Relaxed crystal structures

Ba5Bi3 (P63/mcm), no spin, relaxed in r2SCAN:
{"group": "P6_3/mcm", "cell": {"a": 10.265, "c": 7.979}, "sites": [["Ba", "4d", "1/3", "2/3", 0], ["Ba", "6g", 0.2588, 0, 0.25], ["Bi", "6g", 0.6107, 0, 0.25]]}

Ba5TlBi2 (I4/mcm), relaxed in r2SCAN:
{"group": "I4/mcm", "cell": {"a": 13.775, "c": 7.416}, "sites": [["Ba", "4b", 0, 0.5, 0.25], ["Ba", "16k", 0.0846, 0.2055, 0], ["Tl", "4a", 0, 0, 0.25], ["Bi", "8h", 0.1535, 0.6535, 0]]}

Ba5AuBi2 (I4/mcm), relaxed in PBE:
{"group": "I4/mcm", "cell": {"a": 13.646, "c": 7.331}, "sites": [["Ba", "4b", 0, 0.5, 0.25], ["Ba", "16k", 0.0823, 0.201, 0], ["Au", "4a", 0, 0, 0.25], ["Bi", "8h", 0.1562, 0.6562, 0]]}

Ba3CaBi2 (P4/mmm), relaxed in r2SCAN:
{"group": "P4/mmm", "cell": {"a": 5.187, "c": 18.871}, "sites": [["Ba", "2f", 0, 0.5, 0], ["Ca", "2e", 0, 0.5, 0.5], ["Ba", "2h", 0.5, 0.5, 0.1851], ["Ba", "2g", 0, 0, 0.3329], ["Bi", "2g", 0, 0, 0.1393], ["Bi", "2h", 0.5, 0.5, 0.3787]]}

Ba3MgBi2 (P4/mmm), relaxed in PBE:
{"group": "P4/mmm", "cell": {"a": 5.063, "c": 18.76}, "sites": [["Ba", "2f", 0, 0.5, 0], ["Mg", "2e", 0, 0.5, 0.5], ["Ba", "2h", 0.5, 0.5, 0.1893], ["Ba", "2g", 0, 0, 0.3449], ["Bi", "2g", 0, 0, 0.1413], ["Bi", "2h", 0.5, 0.5, 0.386]]}

Ba3LaBi2 (P4/mmm), relaxed in PBE:
{"group": "P4/mmm", "cell": {"a": 5.195, "c": 19.053}, "sites": [["Ba", "2f", 0, 0.5, 0], ["La", "2e", 0, 0.5, 0.5], ["Ba", "2h", 0.5, 0.5, 0.1835], ["Ba", "2g", 0, 0, 0.328], ["Bi", "2g", 0, 0, 0.1376], ["Bi", "2h", 0.5, 0.5, 0.3765]]}

LiBa3Bi2 (I4/mmm), relaxed in PBE:
{"group": "I4/mmm", "cell": {"a": 5.202, "c": 34.679}, "sites": [["Ba", "4c", 0, 0.5, 0], ["Li", "4d", 0, 0.5, 0.25], ["Ba", "4e", 0, 0, 0.3992], ["Ba", "4e", 0, 0, 0.1819], ["Bi", "4e", 0, 0, 0.0756], ["Bi", "4e", 0, 0, 0.2953]]}

Ba5GaBi2 (I4/mcm), relaxed in r2SCAN:
{"group": "I4/mcm", "cell": {"a": 13.622, "c": 7.431}, "sites": [["Ba", "4b", 0, 0.5, 0.25], ["Ba", "16k", 0.0823, 0.1997, 0], ["Ga", "4a", 0, 0, 0.25], ["Bi", "8h", 0.1538, 0.6538, 0]]}

Ba4CaGaBi2 (I4/mcm), no spin, relaxed in r2SCAN:
{"group": "I4/mcm", "cell": {"a": 13.326, "c": 7.266}, "sites": [["Ca", "4b", 0, 0.5, 0.25], ["Ba", "16k", 0.0848, 0.2029, 0], ["Ga", "4a", 0, 0, 0.25], ["Bi", "8h", 0.1433, 0.6433, 0]]}

Ba4Ca2Bi3 (I4/mmm), relaxed in r2SCAN:
{"group": "I4/mmm", "cell": {"a": 5.148, "c": 56.149}, "sites": [["Ba", "4c", 0, 0.5, 0], ["Ca", "8g", 0, 0.5, 0.1686], ["Ba", "4e", 0, 0, 0.4374], ["Ba", "4e", 0, 0, 0.1123], ["Ba", "4e", 0, 0, 0.2247], ["Bi", "4e", 0, 0, 0.047], ["Bi", "4e", 0, 0, 0.3723], ["Bi", "4e", 0, 0, 0.2904]]}

Ba3MgBi2 (I4/mmm), relaxed in PBE:
{"group": "I4/mmm", "cell": {"a": 5.277, "c": 35.085}, "sites": [["Ba", "4c", 0, 0.5, 0], ["Mg", "4d", 0, 0.5, 0.25], ["Ba", "4e", 0, 0, 0.4018], ["Ba", "4e", 0, 0, 0.1761], ["Bi", "4e", 0, 0, 0.0744], ["Bi", "4e", 0, 0, 0.2971]]}

Li2Ba4Bi3 (I4/mmm), relaxed in r2SCAN:
{"group": "I4/mmm", "cell": {"a": 5.141, "c": 50.05}, "sites": [["Ba", "4c", 0, 0.5, 0], ["Li", "8g", 0, 0.5, 0.174], ["Ba", "4e", 0, 0, 0.4299], ["Ba", "4e", 0, 0, 0.1265], ["Ba", "4e", 0, 0, 0.2788], ["Bi", "4e", 0, 0, 0.0527], ["Bi", "4e", 0, 0, 0.3579], ["Bi", "4e", 0, 0, 0.2059]]}

Ba3YBi2 (P4/mmm), no spin, relaxed in r2SCAN:
{"group": "P4/mmm", "cell": {"a": 5.13, "c": 18.826}, "sites": [["Ba", "2f", 0, 0.5, 0], ["Y", "2e", 0, 0.5, 0.5], ["Ba", "2h", 0.5, 0.5, 0.1866], ["Ba", "2g", 0, 0, 0.3336], ["Bi", "2g", 0, 0, 0.1402], ["Bi", "2h", 0.5, 0.5, 0.3844]]}

LiBa3Bi2 (I4/mmm), relaxed in r2SCAN:
{"group": "I4/mmm", "cell": {"a": 5.19, "c": 34.626}, "sites": [["Ba", "4c", 0, 0.5, 0], ["Li", "4d", 0, 0.5, 0.25], ["Ba", "4e", 0, 0, 0.3994], ["Ba", "4e", 0, 0, 0.1819], ["Bi", "4e", 0, 0, 0.0759], ["Bi", "4e", 0, 0, 0.2955]]}
